Relaxed point defects in Nb6C8Hf4Sn4In (P2/m)

Each is one defect in a periodic cell, named by the atoms that it adds and removes. Nearby atoms may have rearranged, and its site needn't be the most stable one. Unless it was free, the lattice is the bulk crystal's, which may come from another functional.

One interstitial He atom (C32HeHf16In4Nb24Sn16), relaxed in r2SCAN with the lattice free:
93
Lattice="5.5835 6.4149 -0.0821 0 12.8298 0 10.8224 19.2447 20.1507" pbc="T T T"
Nb 5.573 6.408 -0.081
Nb 5.573 9.614 -0.081
Nb 5.573 12.823 -0.081
Nb 5.573 16.029 -0.081
Nb 2.783 4.804 -0.039
Nb 2.781 8.011 -0.039
Nb 2.78 11.219 -0.04
Nb 2.781 14.426 -0.039
C 1.868 3.2 1.243
C 1.868 6.408 1.243
C 4.662 8.011 1.205
C 1.869 9.615 1.243
C 4.662 11.219 1.205
C 1.869 12.822 1.243
C 4.662 14.426 1.205
C 4.661 17.634 1.205
Hf 6.538 11.219 2.547
Hf 6.537 14.426 2.548
Hf 6.538 17.634 2.546
Hf 6.537 20.841 2.548
Hf 3.751 6.408 2.591
Hf 3.751 9.615 2.591
Hf 3.751 12.823 2.591
Hf 3.751 16.029 2.591
C 5.63 9.616 3.942
C 5.63 12.822 3.942
C 5.63 16.031 3.941
C 5.63 19.236 3.941
C 2.833 4.804 3.971
C 2.838 8.012 3.97
C 2.837 11.219 3.971
C 2.838 14.426 3.97
Nb 7.51 12.825 5.072
Nb 7.509 16.03 5.07
Nb 4.705 17.634 5.149
Nb 7.509 19.237 5.07
Nb 7.51 22.442 5.072
Nb 4.709 8.011 5.155
Nb 4.71 11.219 5.152
Nb 4.709 14.427 5.155
Sn 6.624 11.219 7.469
Sn 6.626 14.437 7.485
Sn 9.352 16.027 7.453
Sn 6.588 17.634 7.457
Sn 9.352 19.24 7.453
Sn 6.626 20.831 7.485
Sn 9.336 22.44 7.454
Sn 9.336 25.657 7.454
He 8.193 17.634 10.036
In 10.924 22.443 10.009
In 10.924 25.654 10.009
In 5.461 12.824 10.063
In 5.461 22.443 10.063
Sn 7.049 12.827 12.618
Sn 7.033 16.027 12.618
Sn 9.798 17.634 12.615
Sn 7.033 19.24 12.618
Sn 9.759 20.831 12.586
Sn 7.049 22.44 12.618
Sn 9.762 24.049 12.602
Sn 9.759 27.267 12.586
Nb 11.677 20.841 14.917
Nb 11.675 24.049 14.919
Nb 11.677 27.256 14.917
Nb 11.68 30.464 14.923
Nb 8.876 16.03 15.002
Nb 8.876 19.237 15.002
Nb 8.876 22.442 15
Nb 8.876 25.655 15
C 10.756 19.236 16.131
C 10.756 22.446 16.129
C 13.549 24.049 16.101
C 10.756 25.651 16.129
C 13.547 27.256 16.102
C 10.756 28.861 16.131
C 13.552 30.464 16.101
C 13.547 33.671 16.102
Hf 9.848 17.634 17.526
Hf 9.848 20.841 17.524
Hf 12.634 22.445 17.481
Hf 9.848 24.049 17.524
Hf 12.634 25.652 17.481
Hf 9.848 27.256 17.524
Hf 12.635 28.859 17.481
Hf 12.635 32.068 17.481
C 14.517 25.652 18.829
C 14.517 28.86 18.829
C 14.517 32.067 18.829
C 14.517 35.275 18.829
C 11.724 20.841 18.867
C 11.724 24.049 18.867
C 11.724 27.256 18.867
C 11.724 30.464 18.867
